Relaxed structures from a DFT study of interstitial F in amorphous In-Ga-Zn oxide (In:Ga:Zn = 2:1:2)

They can include metastable forms and reference structures, such as a clean host or a free molecule. Learned potentials proposed many of the starting structures, and made any amorphous part.

A periodic cell (FGa14In28O91Zn28, charge -1), relaxed in r2SCAN:
162
Lattice="12.712 0 0 0 12.712 0 0 0 12.712" pbc="T T T"
Ga 1.693 4.26 0.047
O 2.473 2.547 0.054
O 7.844 7.378 0.316
In 0.499 11.87 0.328
In 8.939 5.609 0.355
O 7.863 1.947 0.599
Zn 3.777 6.184 0.616
O 10.222 0.48 0.739
O 0.295 5.528 0.746
O 9.946 3.55 0.789
Zn 11.794 3.818 0.856
In 1.33 8.807 0.932
O 9.69 9.799 0.961
O 7.357 11.75 0.98
O 5.164 2.055 1.064
Zn 6.166 8.301 1.206
Zn 3.756 11.217 1.438
O 2.738 4.744 1.607
O 10.412 6.634 1.597
Ga 10.714 8.462 1.617
O 0.131 0.642 1.739
Zn 6.431 0.614 1.697
O 7.363 4.587 1.725
O 5.179 6.742 1.812
O 1.833 10.805 1.771
Zn 3.766 3.108 1.988
O 4.547 9.543 1.996
Zn 8.309 10.467 2.163
In 8.674 2.976 2.409
O 1.789 7.447 2.507
In 11.036 0.146 2.628
O 12.604 3.462 2.628
O 12.232 9.14 2.56
O 4.942 12.156 2.734
Ga 0.969 1.932 2.783
In 1.103 5.339 2.827
Ga 6.132 5.553 2.802
O 6.994 9.249 2.822
O 2.735 1.778 2.913
O 9.542 11.55 3.234
O 7.234 1.642 3.338
In 3.61 8.263 3.339
O 5.098 4.026 3.392
Ga 5.694 10.547 3.449
Zn 10.468 6.31 3.58
O 9.848 8.427 3.638
Zn 1.431 10.755 3.649
O 9.971 1.588 3.728
O 9.669 4.421 3.683
Ga 0.352 8.048 3.817
Zn 3.679 0.406 3.933
O 12.397 6.359 3.966
Zn 7.993 8.21 4.141
O 12.268 11.613 4.113
O 7.211 6.316 4.163
Ga 5.932 2.595 4.295
O 4.45 6.744 4.354
O 0.242 1.682 4.52
O 2.069 4.462 4.458
In 10.722 10.164 4.474
In 8.401 0.182 4.557
In 11.135 3.136 4.573
O 1.789 9.016 4.552
O 4.581 9.686 4.649
O 6.942 11.378 4.628
Zn 3.825 4.977 4.736
O 2.268 12.088 4.809
O 4.819 1.426 5.106
Ga 0.625 0.03 5.24
In 8.356 4.956 5.409
O 6.839 3.493 5.595
O 12.066 8.727 5.579
Zn 1.457 3.244 5.663
O 10.111 6.211 5.738
In 5.837 7.064 5.862
O 9.592 11.309 5.882
O 7.375 8.62 6.013
O 12.274 3.635 6.239
O 9.581 3.423 6.271
Zn 1.195 8.681 6.432
O 7.703 0.61 6.533
O 4.567 5.269 6.509
Zn 5.713 0.6 6.601
Ga 11.005 7.589 6.57
In 4.027 10.042 6.552
In 7.496 10.721 6.562
O 12.629 12.64 6.91
O 1.771 2.135 7.145
O 7.337 5.9 7.095
Zn 10.627 12.298 7.106
O 4.703 8.163 7.241
O 5.458 11.413 7.237
O 2.125 10.142 7.335
Zn 8.669 2.101 7.41
In 5.838 3.906 7.398
In 10.787 4.716 7.402
O 9.806 8.609 7.49
O 1.728 7.324 7.67
Zn 8.091 7.648 7.653
In 12.477 2.1 7.846
O 4.89 1.996 7.913
O 10.444 1.34 8.016
O 11.649 6.592 8.003
In 3.74 6.49 8.08
Ga 3.099 1.641 8.303
O 8.198 10.535 8.52
In 0.983 11.665 8.493
O 7.405 3.027 8.633
O 2.903 12.551 8.586
O 2.62 4.865 8.781
In 0.742 5.747 8.777
Ga 9.922 9.867 8.843
O 10.959 11.369 8.794
O 12.235 3.944 8.947
Zn 2.232 8.975 9.049
O 9.659 5.032 9.125
Zn 4.622 11.672 9.08
O 5.47 5.088 9.2
Zn 6.22 1.76 9.541
O 0.533 9.883 9.485
O 0.145 0.8 9.555
In 7.609 5.077 9.593
O 8.101 7.264 9.627
Zn 10.271 6.908 9.742
O 3.415 7.587 9.86
Zn 7.705 11.814 9.875
In 10.784 0.419 10.003
O 2.868 2.3 10.025
O 3.697 10.213 9.982
O 5.999 12.636 9.998
In 3.949 4.153 10.34
O 10.558 8.855 10.283
Zn 10.908 4.08 10.489
O 0.319 6.725 10.613
O 8.947 0.237 10.954
O 10.588 2.282 11.024
Ga 12.181 9.674 11.039
In 1.106 1.9 11.084
O 5.316 2.607 11.068
Zn 2.116 6.97 11.132
Zn 4.262 8.704 11.186
In 7.782 8.438 11.309
O 7.995 10.466 11.298
Zn 2.762 11.183 11.272
O 10.549 5.817 11.523
O 7.907 4.491 11.557
O 2.746 5.223 11.636
O 11.537 11.374 11.718
O 1.907 0.107 11.823
O 0.137 3.501 11.922
O 1.19 10.122 12.003
In 4.003 1.26 12.13
O 5.86 9.073 12.076
Ga 12.073 6.55 12.216
F 5.174 5.045 12.305
Zn 6.202 11.033 12.284
Ga 9.479 1.87 12.414
O 4.392 11.897 12.416
In 9.425 11.491 12.477
O 2.965 7.889 12.627
In 6.492 3.427 12.682
O 12.071 8.355 12.675

A periodic cell (FGa14In28O91Zn28, charge -1), relaxed in HSE06:
162
Lattice="12.712 0 0 0 12.712 0 0 0 12.712" pbc="T T T"
O 2.51 2.53 0.031
Ga 1.708 4.234 0.044
In 8.944 5.617 0.347
O 7.831 7.367 0.31
In 0.504 11.851 0.33
O 7.874 1.954 0.597
Zn 3.785 6.172 0.641
O 10.222 0.464 0.736
O 0.301 5.51 0.725
O 9.954 3.541 0.794
Zn 11.804 3.806 0.844
In 1.353 8.788 0.913
O 9.705 9.808 0.97
O 7.364 11.755 0.976
O 5.188 2.069 1.084
Zn 6.139 8.295 1.23
Zn 3.759 11.2 1.452
O 2.726 4.729 1.606
O 10.386 6.647 1.596
Ga 10.742 8.46 1.574
Zn 6.448 0.615 1.714
O 7.384 4.579 1.721
O 0.124 0.598 1.76
O 5.185 6.721 1.845
O 1.824 10.781 1.753
Zn 3.772 3.11 2.012
O 4.524 9.521 2.021
Zn 8.311 10.469 2.156
In 8.683 2.979 2.404
O 1.781 7.451 2.499
In 11.017 0.14 2.625
O 12.618 3.454 2.612
O 12.205 9.146 2.574
O 4.943 12.146 2.738
Ga 0.952 1.915 2.777
In 1.097 5.332 2.817
Ga 6.161 5.532 2.794
O 6.983 9.27 2.829
O 2.718 1.778 2.904
O 9.529 11.559 3.246
O 7.251 1.654 3.347
O 5.111 4.033 3.406
In 3.576 8.288 3.38
Ga 5.688 10.55 3.47
Zn 10.457 6.323 3.576
Zn 1.39 10.758 3.63
O 9.972 1.586 3.724
O 9.661 4.413 3.692
O 9.827 8.426 3.676
Ga 0.335 8.044 3.802
Zn 3.67 0.413 3.931
O 12.392 6.356 3.938
Zn 7.972 8.216 4.149
O 12.234 11.613 4.116
O 7.197 6.308 4.171
Ga 5.947 2.6 4.304
O 4.409 6.793 4.409
O 0.221 1.687 4.513
O 2.068 4.482 4.454
O 1.758 9.019 4.535
In 10.707 10.155 4.466
In 8.397 0.176 4.558
In 11.106 3.131 4.583
O 6.941 11.38 4.648
Zn 3.823 5.004 4.739
O 4.542 9.729 4.658
O 2.227 12.108 4.763
O 4.837 1.418 5.09
Ga 0.596 0.033 5.224
In 8.353 4.964 5.416
Zn 1.42 3.247 5.63
O 6.836 3.508 5.604
O 12.053 8.723 5.584
O 10.106 6.204 5.746
In 5.837 7.045 5.873
O 9.596 11.293 5.887
O 7.351 8.624 6.024
O 12.25 3.627 6.23
O 9.575 3.442 6.276
Zn 1.192 8.704 6.423
O 7.719 0.624 6.516
O 4.563 5.267 6.527
Zn 5.728 0.592 6.589
Ga 10.992 7.589 6.568
In 4.07 10.018 6.583
In 7.511 10.712 6.562
O 12.64 12.635 6.906
O 1.761 2.154 7.133
O 7.328 5.907 7.087
Zn 10.638 12.288 7.109
O 5.475 11.406 7.242
O 4.722 8.149 7.255
O 2.159 10.149 7.321
Zn 8.67 2.113 7.407
In 5.844 3.915 7.404
In 10.783 4.726 7.396
O 9.802 8.581 7.523
O 1.721 7.334 7.659
Zn 8.068 7.655 7.671
In 12.483 2.118 7.846
O 4.894 2.006 7.897
O 10.46 1.351 8
O 11.653 6.585 7.986
In 3.714 6.502 8.065
Ga 3.1 1.66 8.272
O 8.196 10.516 8.514
In 1.02 11.691 8.464
O 7.404 3.033 8.636
O 2.916 12.574 8.572
O 2.61 4.903 8.799
In 0.733 5.763 8.767
Ga 9.921 9.865 8.848
O 10.929 11.382 8.81
O 12.222 3.961 8.927
Zn 2.238 8.996 9.038
O 9.644 5.052 9.109
Zn 4.633 11.69 9.081
O 5.481 5.061 9.214
O 0.144 0.817 9.546
Zn 6.203 1.771 9.543
O 0.559 9.943 9.473
In 7.607 5.071 9.607
Zn 10.262 6.921 9.742
O 8.083 7.263 9.652
O 3.415 7.605 9.841
Zn 7.719 11.794 9.882
In 10.784 0.45 9.977
O 2.86 2.326 9.98
O 3.706 10.232 9.987
O 6.024 12.639 9.99
In 3.947 4.139 10.325
O 10.607 8.861 10.269
Zn 10.878 4.083 10.463
O 0.348 6.72 10.608
O 8.981 0.204 10.947
O 10.559 2.29 11.014
Ga 12.205 9.698 11.018
In 1.145 1.885 11.069
O 5.307 2.599 11.085
Zn 2.159 6.923 11.115
Zn 4.25 8.713 11.184
In 7.734 8.427 11.32
O 8.005 10.44 11.304
Zn 2.756 11.19 11.275
O 10.561 5.818 11.519
O 7.91 4.499 11.563
O 2.774 5.189 11.643
O 11.556 11.356 11.748
O 1.887 0.098 11.828
O 0.168 3.452 11.935
O 1.196 10.1 11.997
O 5.845 9.077 12.091
In 4.038 1.258 12.179
Ga 12.095 6.54 12.196
F 5.196 5.038 12.342
Zn 6.208 11.033 12.295
Ga 9.494 1.863 12.427
O 4.388 11.908 12.431
In 9.448 11.473 12.46
O 2.973 7.864 12.62
In 6.508 3.424 12.68
O 12.091 8.332 12.693
